Relaxed crystal structures

Pb15WS48 (P1), relaxed in r2SCAN+rVV10:
{"group": "P1", "cell": {"a": 12.394, "b": 13.513, "c": 12.348, "alpha": 64.81, "beta": 81.95, "gamma": 65.15}, "sites": [["W", "1a", 0.3018, 0.3533, 0.8865], ["Pb", "1a", 0.1753, 0.1084, 0.0648], ["Pb", "1a", 0.8128, 0.3851, 0.4392], ["Pb", "1a", 0.7076, 0.0897, 0.5601], ["Pb", "1a", 0.0776, 0.9102, 0.688], ["Pb", "1a", 0.9376, 0.6274, 0.8136], ["Pb", "1a", 0.5568, 0.8816, 0.1869], ["Pb", "1a", 0.4448, 0.6092, 0.3153], ["Pb", "1a", 0.5639, 0.3734, 0.6725], ["Pb", "1a", 0.437, 0.0661, 0.8154], ["Pb", "1a", 0.0565, 0.3984, 0.1668], ["Pb", "1a", 0.9421, 0.1147, 0.3198], ["Pb", "1a", 0.3165, 0.8885, 0.4334], ["Pb", "1a", 0.2012, 0.6177, 0.5868], ["Pb", "1a", 0.7978, 0.9018, 0.9327], ["Pb", "1a", 0.687, 0.6009, 0.0684], ["S", "1a", 0.1151, 0.2703, 0.7255], ["S", "1a", 0.3476, 0.2821, 0.2281], ["S", "1a", 0.0524, 0.1586, 0.735], ["S", "1a", 0.4242, 0.365, 0.2588], ["S", "1a", 0.3911, 0.1496, 0.0018], ["S", "1a", 0.1169, 0.358, 0.9494], ["S", "1a", 0.6262, 0.2531, 0.254], ["S", "1a", 0.846, 0.2523, 0.7498], ["S", "1a", 0.62, 0.1387, 0.1966], ["S", "1a", 0.8249, 0.3918, 0.7767], ["S", "1a", 0.9084, 0.1306, 0.5417], ["S", "1a", 0.6078, 0.356, 0.4596], ["S", "1a", 0.8978, 0.7372, 0.515], ["S", "1a", 0.1089, 0.734, 0.0186], ["S", "1a", 0.8357, 0.6454, 0.4816], ["S", "1a", 0.1394, 0.8644, 1.0142], ["S", "1a", 0.2354, 0.5561, 0.832], ["S", "1a", 0.8745, 0.8626, 0.7337], ["S", "1a", 0.3461, 0.8013, 0.9985], ["S", "1a", 0.6229, 0.7565, 0.4822], ["S", "1a", 0.3878, 0.6804, -0.0631], ["S", "1a", 0.6225, 0.8906, 0.5056], ["S", "1a", 0.6533, 0.6357, 0.2802], ["S", "1a", 0.3428, 0.8672, 0.2227], ["S", "1a", 0.4002, 0.2168, 0.5122], ["S", "1a", 0.6229, 0.2085, 0.0104], ["S", "1a", 0.3314, 0.1542, 0.4425], ["S", "1a", 0.4711, 0.3668, 0.9445], ["S", "1a", 0.6305, 0.1211, 0.7619], ["S", "1a", 0.3292, 0.3497, 0.7075], ["S", "1a", 0.8433, 0.336, 0.972], ["S", "1a", 0.1178, 0.2733, 0.4527], ["S", "1a", 0.9188, 0.1571, 0.045], ["S", "1a", 0.1326, 0.3724, 0.5206], ["S", "1a", 0.1549, 0.1331, 0.2728], ["S", "1a", 0.856, 0.3615, 0.2285], ["S", "1a", 0.1382, 0.7208, 0.2881], ["S", "1a", 0.3624, 0.7813, 0.7366], ["S", "1a", 0.1142, 0.6201, 0.2299], ["S", "1a", 0.3021, 0.9529, 0.7073], ["S", "1a", 0.4145, 0.6233, 0.5297], ["S", "1a", 0.1088, 0.8621, 0.4895], ["S", "1a", 0.615, 0.8487, 0.6966], ["S", "1a", 0.8596, 0.7696, 0.2389], ["S", "1a", 0.6995, 0.6715, 0.7801], ["S", "1a", 0.9222, 0.8547, 0.2824], ["S", "1a", 0.8916, 0.6332, 0.0318], ["S", "1a", 0.5963, 0.8565, 0.974]]}

Pb15CrS48 (Cm), relaxed in r2SCAN+rVV10:
{"group": "Cm", "cell": {"a": 18.731, "b": 16.215, "c": 12.651, "beta": 121}, "sites": [["Pb", "2a", 0, 0, 0], ["Pb", "2a", 0.2447, 0, 0.5105], ["Pb", "2a", 0.4903, 0, 0.0139], ["Pb", "4b", 0.0089, 0.1215, 0.3005], ["Pb", "4b", 0.0126, 0.3722, 0.3188], ["Pb", "4b", 0.2472, 0.2428, 0.5049], ["Pb", "4b", 0.2562, 0.1247, 0.8105], ["Pb", "4b", 0.2575, 0.3724, 0.8039], ["Pb", "4b", 0.4954, 0.2468, 0.0056], ["Cr", "2a", 0.7066, 0, 0.5272], ["S", "2a", 0.0124, 0, 0.5679], ["S", "2a", 0.0775, 0, 0.7429], ["S", "2a", 0.0931, 0, 0.2613], ["S", "2a", 0.2777, 0, 0.0778], ["S", "2a", 0.338, 0, 0.2526], ["S", "2a", 0.3397, 0, 0.7807], ["S", "2a", 0.5455, 0, 0.7674], ["S", "2a", 0.5733, 0, 0.6421], ["S", "2a", 0.6023, 0, 0.3076], ["S", "2a", 0.7872, 0, 0.2681], ["S", "2a", 0.8203, 0, 0.74], ["S", "2a", 0.8225, 0, 0.1511], ["S", "4b", 0.0403, 0.2557, 0.5981], ["S", "4b", 0.0663, 0.233, 0.7631], ["S", "4b", 0.0881, 0.2484, 0.2701], ["S", "4b", 0.1638, 0.1222, 0.5476], ["S", "4b", 0.1716, 0.3641, 0.546], ["S", "4b", 0.1742, 0.1174, 0.0569], ["S", "4b", 0.1844, 0.3849, 0.1805], ["S", "4b", 0.1941, 0.3655, 0.0385], ["S", "4b", 0.2248, 0.1324, 0.2306], ["S", "4b", 0.297, 0.2638, 0.1008], ["S", "4b", 0.3233, 0.2401, 0.2661], ["S", "4b", 0.338, 0.2446, 0.7717], ["S", "4b", 0.4106, 0.3847, 0.5535], ["S", "4b", 0.417, 0.1261, 0.057], ["S", "4b", 0.4191, 0.3776, 0.0358], ["S", "4b", 0.4397, 0.1139, 0.6872], ["S", "4b", 0.443, 0.136, 0.5407], ["S", "4b", 0.4638, 0.3706, 0.7273]]}

Pb15NiS48 (P1), relaxed in r2SCAN+rVV10:
{"group": "P1", "cell": {"a": 12.41, "b": 12.475, "c": 12.383, "alpha": 67.27, "beta": 81.23, "gamma": 67.2}, "sites": [["Ni", "1a", 0.2429, 0.3714, 0.8719], ["Pb", "1a", 0.1828, 0.0923, 0.064], ["Pb", "1a", 0.8134, 0.4085, 0.4356], ["Pb", "1a", 0.6956, 0.1075, 0.5702], ["Pb", "1a", 0.0469, 0.9055, 0.6733], ["Pb", "1a", 0.9348, 0.588, 0.8192], ["Pb", "1a", 0.5582, 0.9073, 0.183], ["Pb", "1a", 0.4509, 0.6055, 0.3179], ["Pb", "1a", 0.5569, 0.4084, 0.6887], ["Pb", "1a", 0.4464, 0.0993, 0.8084], ["Pb", "1a", 0.0602, 0.4004, 0.1747], ["Pb", "1a", 0.9387, 0.1007, 0.3211], ["Pb", "1a", 0.2986, 0.9047, 0.4302], ["Pb", "1a", 0.1989, 0.5848, 0.5651], ["Pb", "1a", 0.8056, 0.9016, 0.9293], ["Pb", "1a", 0.6917, 0.5998, 0.0768], ["S", "1a", 0.1035, 0.3229, 0.711], ["S", "1a", 0.369, 0.2326, 0.2381], ["S", "1a", 0.1401, 0.1472, 0.7753], ["S", "1a", 0.3923, 0.3635, 0.2616], ["S", "1a", 0.355, 0.1819, -0.0163], ["S", "1a", 0.0867, 0.3541, 0.9772], ["S", "1a", 0.6138, 0.2824, 0.2561], ["S", "1a", 0.9178, 0.1653, 0.7958], ["S", "1a", 0.6287, 0.131, 0.2392], ["S", "1a", 0.8578, 0.3423, 0.7313], ["S", "1a", 0.9057, 0.1389, 0.5284], ["S", "1a", 0.6103, 0.3712, 0.4816], ["S", "1a", 0.8351, 0.828, 0.4606], ["S", "1a", 0.1283, 0.7138, -0.0152], ["S", "1a", 0.8962, 0.6511, 0.5226], ["S", "1a", 0.1191, 0.8602, 1.0095], ["S", "1a", 0.1585, 0.5782, 0.7886], ["S", "1a", 0.8506, 0.8556, 0.726], ["S", "1a", 0.3812, 0.7418, 1.0101], ["S", "1a", 0.6512, 0.6711, 0.5416], ["S", "1a", 0.3453, 0.6239, -0.0257], ["S", "1a", 0.6157, 0.8468, 0.4757], ["S", "1a", 0.6532, 0.6518, 0.2768], ["S", "1a", 0.3568, 0.8708, 0.2239], ["S", "1a", 0.3851, 0.285, 0.4829], ["S", "1a", 0.6296, 0.1836, 0.0331], ["S", "1a", 0.3678, 0.1326, 0.5015], ["S", "1a", 0.6187, 0.3534, 0.9806], ["S", "1a", 0.651, 0.1428, 0.7749], ["S", "1a", 0.3597, 0.3613, 0.7218], ["S", "1a", 0.8231, 0.326, 0.9764], ["S", "1a", 0.163, 0.1827, 0.5108], ["S", "1a", 0.8933, 0.1503, 0.0135], ["S", "1a", 0.1077, 0.3534, 0.4989], ["S", "1a", 0.1408, 0.1349, 0.2676], ["S", "1a", 0.8518, 0.3658, 0.234], ["S", "1a", 0.1205, 0.8027, 0.2142], ["S", "1a", 0.3576, 0.7092, 0.7591], ["S", "1a", 0.1215, 0.6357, 0.2666], ["S", "1a", 0.3805, 0.8582, 0.7442], ["S", "1a", 0.3949, 0.6418, 0.5203], ["S", "1a", 0.0991, 0.8526, 0.4779], ["S", "1a", 0.5837, 0.8042, 0.745], ["S", "1a", 0.9177, 0.6713, 0.2756], ["S", "1a", 0.6397, 0.6364, 0.7471], ["S", "1a", 0.8514, 0.847, 0.2413], ["S", "1a", 0.8932, 0.6364, 0.0203], ["S", "1a", 0.5971, 0.8714, 0.9803]]}

Pb15MnS48 (P1), relaxed in r2SCAN+rVV10:
{"group": "P1", "cell": {"a": 12.439, "b": 12.403, "c": 12.388, "alpha": 67.7, "beta": 82.28, "gamma": 67.57}, "sites": [["Mn", "1a", 0.2251, 0.3644, 0.8525], ["Pb", "1a", 0.1824, 0.0889, 0.0752], ["Pb", "1a", 0.8231, 0.4048, 0.4505], ["Pb", "1a", 0.694, 0.1086, 0.5638], ["Pb", "1a", 0.0466, 0.91, 0.6738], ["Pb", "1a", 0.9264, 0.5957, 0.8174], ["Pb", "1a", 0.5587, 0.9032, 0.1869], ["Pb", "1a", 0.4567, 0.5959, 0.3235], ["Pb", "1a", 0.5512, 0.4007, 0.6942], ["Pb", "1a", 0.4393, 0.0878, 0.8084], ["Pb", "1a", 0.0633, 0.4089, 0.1751], ["Pb", "1a", 0.9419, 0.1124, 0.3177], ["Pb", "1a", 0.3028, 0.9045, 0.433], ["Pb", "1a", 0.1914, 0.5948, 0.5543], ["Pb", "1a", 0.7996, 0.9099, 0.9275], ["Pb", "1a", 0.6944, 0.5986, 0.0819], ["S", "1a", 0.0941, 0.3296, 0.7299], ["S", "1a", 0.4065, 0.1821, 0.2539], ["S", "1a", 0.1551, 0.1527, 0.7551], ["S", "1a", 0.3618, 0.3511, 0.2438], ["S", "1a", 0.3522, 0.178, -0.0193], ["S", "1a", 0.0731, 0.3551, 0.982], ["S", "1a", 0.6263, 0.2812, 0.2517], ["S", "1a", 0.8931, 0.1621, 0.8094], ["S", "1a", 0.6185, 0.1315, 0.2498], ["S", "1a", 0.8365, 0.3424, 0.7335], ["S", "1a", 0.9048, 0.1403, 0.5295], ["S", "1a", 0.6171, 0.3715, 0.4862], ["S", "1a", 0.8352, 0.8287, 0.4619], ["S", "1a", 0.1288, 0.7137, -0.0169], ["S", "1a", 0.8978, 0.6513, 0.5238], ["S", "1a", 0.115, 0.8625, 1.0077], ["S", "1a", 0.1526, 0.5839, 0.7802], ["S", "1a", 0.8497, 0.8605, 0.7251], ["S", "1a", 0.3797, 0.7474, 1.0093], ["S", "1a", 0.6517, 0.6701, 0.5446], ["S", "1a", 0.3443, 0.6279, -0.0263], ["S", "1a", 0.6171, 0.8463, 0.4784], ["S", "1a", 0.6546, 0.6503, 0.2821], ["S", "1a", 0.357, 0.8683, 0.2272], ["S", "1a", 0.3614, 0.326, 0.4453], ["S", "1a", 0.62, 0.1922, 0.0271], ["S", "1a", 0.4044, 0.1489, 0.5163], ["S", "1a", 0.623, 0.3533, 0.9985], ["S", "1a", 0.6383, 0.1372, 0.7705], ["S", "1a", 0.3526, 0.3526, 0.7004], ["S", "1a", 0.8259, 0.3164, 0.9924], ["S", "1a", 0.1814, 0.1665, 0.5484], ["S", "1a", 0.8884, 0.1437, 0.008], ["S", "1a", 0.1218, 0.3439, 0.4756], ["S", "1a", 0.1486, 0.1424, 0.2729], ["S", "1a", 0.8597, 0.3735, 0.2421], ["S", "1a", 0.1178, 0.8063, 0.211], ["S", "1a", 0.3574, 0.7096, 0.7582], ["S", "1a", 0.12, 0.6381, 0.2648], ["S", "1a", 0.3813, 0.8591, 0.7434], ["S", "1a", 0.3938, 0.6383, 0.5223], ["S", "1a", 0.0995, 0.86, 0.4762], ["S", "1a", 0.5834, 0.8041, 0.7475], ["S", "1a", 0.9159, 0.6721, 0.2764], ["S", "1a", 0.6398, 0.6358, 0.7491], ["S", "1a", 0.8498, 0.848, 0.2432], ["S", "1a", 0.8919, 0.642, 0.0186], ["S", "1a", 0.5967, 0.868, 0.985]]}

Pb15FeS48 (Cm), relaxed in r2SCAN+rVV10:
{"group": "Cm", "cell": {"a": 18.979, "b": 16.054, "c": 12.613, "beta": 121.05}, "sites": [["Pb", "2a", 0, 0, 0], ["Pb", "2a", 0.2324, 0, 0.4996], ["Pb", "2a", 0.4919, 0, 0.9965], ["Pb", "4b", 0.2304, 0.1239, 0.2012], ["Pb", "4b", 0.2309, 0.3744, 0.1833], ["Pb", "4b", 0.245, 0.2624, 0.4945], ["Pb", "4b", 0.4729, 0.1211, 0.6882], ["Pb", "4b", 0.4826, 0.3754, 0.6884], ["Pb", "4b", 0.4957, 0.251, 0.9952], ["Fe", "2a", 0.804, 0, 0.4646], ["S", "2a", 0.1447, 0, 0.233], ["S", "2a", 0.154, 0, 0.7429], ["S", "2a", 0.216, 0, 0.9186], ["S", "2a", 0.395, 0, 0.7406], ["S", "2a", 0.4182, 0, 0.3647], ["S", "2a", 0.4281, 0, 0.2218], ["S", "2a", 0.663, 0, 0.831], ["S", "2a", 0.6786, 0, 0.2653], ["S", "2a", 0.7045, 0, 0.7221], ["S", "2a", 0.8833, 0, 0.6862], ["S", "2a", 0.9021, 0, 0.2431], ["S", "2a", 0.9645, 0, 0.4186], ["S", "4b", 0.0052, 0.1362, 0.2534], ["S", "4b", 0.0343, 0.3878, 0.2839], ["S", "4b", 0.0496, 0.3695, 0.444], ["S", "4b", 0.0642, 0.123, 0.4286], ["S", "4b", 0.0696, 0.3785, 0.9557], ["S", "4b", 0.0741, 0.1238, 0.9524], ["S", "4b", 0.1523, 0.2531, 0.2305], ["S", "4b", 0.1662, 0.2405, 0.726], ["S", "4b", 0.1907, 0.2632, 0.8913], ["S", "4b", 0.2654, 0.1342, 0.7625], ["S", "4b", 0.2927, 0.3665, 0.9563], ["S", "4b", 0.3055, 0.3849, 0.8165], ["S", "4b", 0.3124, 0.1234, 0.462], ["S", "4b", 0.3159, 0.1191, 0.9369], ["S", "4b", 0.3369, 0.3633, 0.4436], ["S", "4b", 0.404, 0.2522, 0.7301], ["S", "4b", 0.4072, 0.2553, 0.2337], ["S", "4b", 0.4493, 0.2354, 0.4059]]}

Pb15CoS48 (Cm), relaxed in r2SCAN+rVV10:
{"group": "Cm", "cell": {"a": 19.043, "b": 15.989, "c": 12.641, "beta": 121.19}, "sites": [["Pb", "2a", 0, 0, 0], ["Pb", "2a", 0.2341, 0, 0.4979], ["Pb", "2a", 0.4911, 0, 0.9932], ["Pb", "4b", 0.2297, 0.1241, 0.1976], ["Pb", "4b", 0.2305, 0.3754, 0.1814], ["Pb", "4b", 0.2464, 0.265, 0.491], ["Pb", "4b", 0.473, 0.1213, 0.6856], ["Pb", "4b", 0.48, 0.3775, 0.6849], ["Pb", "4b", 0.4953, 0.2509, 0.9918], ["Co", "2a", 0.7985, 0, 0.4601], ["S", "2a", 0.145, 0, 0.2311], ["S", "2a", 0.1537, 0, 0.7405], ["S", "2a", 0.2161, 0, 0.9159], ["S", "2a", 0.3948, 0, 0.7372], ["S", "2a", 0.4172, 0, 0.3612], ["S", "2a", 0.4271, 0, 0.2188], ["S", "2a", 0.6625, 0, 0.8273], ["S", "2a", 0.6772, 0, 0.265], ["S", "2a", 0.705, 0, 0.7202], ["S", "2a", 0.8774, 0, 0.679], ["S", "2a", 0.9047, 0, 0.2451], ["S", "2a", 0.9719, 0, 0.4197], ["S", "4b", 0.0062, 0.1367, 0.2508], ["S", "4b", 0.0334, 0.3873, 0.2823], ["S", "4b", 0.0482, 0.3695, 0.4419], ["S", "4b", 0.0663, 0.1233, 0.4258], ["S", "4b", 0.0691, 0.3787, 0.9527], ["S", "4b", 0.073, 0.1231, 0.9497], ["S", "4b", 0.1521, 0.2535, 0.2274], ["S", "4b", 0.1653, 0.2409, 0.7235], ["S", "4b", 0.1901, 0.2629, 0.8888], ["S", "4b", 0.2646, 0.1346, 0.7593], ["S", "4b", 0.292, 0.3665, 0.9547], ["S", "4b", 0.3057, 0.3848, 0.8161], ["S", "4b", 0.3126, 0.1245, 0.4586], ["S", "4b", 0.3158, 0.1195, 0.9337], ["S", "4b", 0.3375, 0.3674, 0.4396], ["S", "4b", 0.4037, 0.2523, 0.7269], ["S", "4b", 0.407, 0.2569, 0.2318], ["S", "4b", 0.4489, 0.2372, 0.4039]]}

Pb15VS48 (P1), relaxed in r2SCAN+rVV10:
{"group": "P1", "cell": {"a": 12.479, "b": 12.689, "c": 12.439, "alpha": 66.5, "beta": 80.77, "gamma": 66.42}, "sites": [["V", "1a", 0.2483, 0.3673, 0.8717], ["Pb", "1a", 0.1894, 0.0879, 0.0682], ["Pb", "1a", 0.8199, 0.4052, 0.4472], ["Pb", "1a", 0.6959, 0.1078, 0.562], ["Pb", "1a", 0.0497, 0.922, 0.6756], ["Pb", "1a", 0.9426, 0.6029, 0.8122], ["Pb", "1a", 0.5579, 0.8985, 0.1859], ["Pb", "1a", 0.4564, 0.5929, 0.3254], ["Pb", "1a", 0.5454, 0.3908, 0.6972], ["Pb", "1a", 0.4294, 0.0892, 0.8164], ["Pb", "1a", 0.0652, 0.4014, 0.1595], ["Pb", "1a", 0.9425, 0.1124, 0.3179], ["Pb", "1a", 0.3052, 0.9013, 0.4291], ["Pb", "1a", 0.1902, 0.6027, 0.5691], ["Pb", "1a", 0.7976, 0.9086, 0.9265], ["Pb", "1a", 0.6953, 0.5993, 0.0794], ["S", "1a", 0.0696, 0.3371, 0.6792], ["S", "1a", 0.4074, 0.1846, 0.256], ["S", "1a", 0.1384, 0.1629, 0.7715], ["S", "1a", 0.3627, 0.3493, 0.2517], ["S", "1a", 0.3678, 0.1721, -0.0024], ["S", "1a", 0.0751, 0.3496, 0.9606], ["S", "1a", 0.6338, 0.2674, 0.2514], ["S", "1a", 0.8809, 0.1639, 0.8117], ["S", "1a", 0.6152, 0.1263, 0.2482], ["S", "1a", 0.8142, 0.3429, 0.7327], ["S", "1a", 0.9042, 0.1437, 0.528], ["S", "1a", 0.6162, 0.3683, 0.4869], ["S", "1a", 0.832, 0.8287, 0.455], ["S", "1a", 0.1288, 0.7228, -0.0143], ["S", "1a", 0.8954, 0.6532, 0.5233], ["S", "1a", 0.1182, 0.8633, 1.0171], ["S", "1a", 0.1751, 0.5848, 0.8016], ["S", "1a", 0.857, 0.8652, 0.7239], ["S", "1a", 0.3836, 0.7431, 1.0117], ["S", "1a", 0.6559, 0.6657, 0.5481], ["S", "1a", 0.3449, 0.6325, -0.0283], ["S", "1a", 0.6118, 0.841, 0.4788], ["S", "1a", 0.6543, 0.6458, 0.2811], ["S", "1a", 0.3572, 0.8622, 0.2261], ["S", "1a", 0.3659, 0.3166, 0.4518], ["S", "1a", 0.6078, 0.2249, 0.0077], ["S", "1a", 0.3996, 0.1418, 0.5209], ["S", "1a", 0.6296, 0.3628, 1.013], ["S", "1a", 0.6311, 0.1319, 0.7694], ["S", "1a", 0.3357, 0.3478, 0.7013], ["S", "1a", 0.8339, 0.3098, 0.9969], ["S", "1a", 0.1962, 0.1505, 0.5311], ["S", "1a", 0.885, 0.1415, 0.0068], ["S", "1a", 0.1144, 0.3254, 0.4841], ["S", "1a", 0.1499, 0.1379, 0.2644], ["S", "1a", 0.8614, 0.3711, 0.239], ["S", "1a", 0.1195, 0.798, 0.2214], ["S", "1a", 0.3619, 0.721, 0.7556], ["S", "1a", 0.1239, 0.6318, 0.2719], ["S", "1a", 0.3914, 0.8625, 0.7453], ["S", "1a", 0.3952, 0.6348, 0.5248], ["S", "1a", 0.1008, 0.864, 0.483], ["S", "1a", 0.5946, 0.8005, 0.7464], ["S", "1a", 0.9192, 0.6668, 0.2776], ["S", "1a", 0.6488, 0.6329, 0.7539], ["S", "1a", 0.851, 0.8415, 0.2391], ["S", "1a", 0.8948, 0.6392, 0.0157], ["S", "1a", 0.597, 0.8638, 0.9842]]}

Pb15CuS48 (Cm), relaxed in r2SCAN+rVV10:
{"group": "Cm", "cell": {"a": 18.816, "b": 16.101, "c": 12.726, "beta": 121.33}, "sites": [["Pb", "2a", 0, 0, 0], ["Pb", "2a", 0.2446, 0, 0.5068], ["Pb", "2a", 0.4919, 0, 0.0175], ["Pb", "4b", 0.0097, 0.1217, 0.3008], ["Pb", "4b", 0.0121, 0.3734, 0.3164], ["Pb", "4b", 0.2465, 0.2485, 0.5063], ["Pb", "4b", 0.2568, 0.1232, 0.8078], ["Pb", "4b", 0.2573, 0.3739, 0.8053], ["Pb", "4b", 0.4947, 0.2467, 0.0056], ["Cu", "2a", 0.6988, 0, 0.5306], ["S", "2a", 0.0151, 0, 0.5707], ["S", "2a", 0.0775, 0, 0.7455], ["S", "2a", 0.0931, 0, 0.2602], ["S", "2a", 0.2755, 0, 0.077], ["S", "2a", 0.3381, 0, 0.2513], ["S", "2a", 0.3431, 0, 0.7789], ["S", "2a", 0.5347, 0, 0.7663], ["S", "2a", 0.5751, 0, 0.6568], ["S", "2a", 0.6061, 0, 0.3119], ["S", "2a", 0.7882, 0, 0.267], ["S", "2a", 0.817, 0, 0.7328], ["S", "2a", 0.8217, 0, 0.1491], ["S", "4b", 0.0464, 0.2561, 0.608], ["S", "4b", 0.0632, 0.2333, 0.7677], ["S", "4b", 0.0881, 0.2492, 0.2698], ["S", "4b", 0.165, 0.1234, 0.5457], ["S", "4b", 0.1674, 0.368, 0.5475], ["S", "4b", 0.1734, 0.1186, 0.0601], ["S", "4b", 0.185, 0.3847, 0.1802], ["S", "4b", 0.1919, 0.3662, 0.0367], ["S", "4b", 0.2275, 0.1335, 0.2337], ["S", "4b", 0.2944, 0.2635, 0.0961], ["S", "4b", 0.3256, 0.242, 0.2633], ["S", "4b", 0.3369, 0.2461, 0.7718], ["S", "4b", 0.4122, 0.3848, 0.5495], ["S", "4b", 0.4156, 0.1262, 0.0552], ["S", "4b", 0.4191, 0.3782, 0.036], ["S", "4b", 0.4316, 0.1156, 0.6725], ["S", "4b", 0.4471, 0.1366, 0.5371], ["S", "4b", 0.46, 0.3709, 0.7221]]}
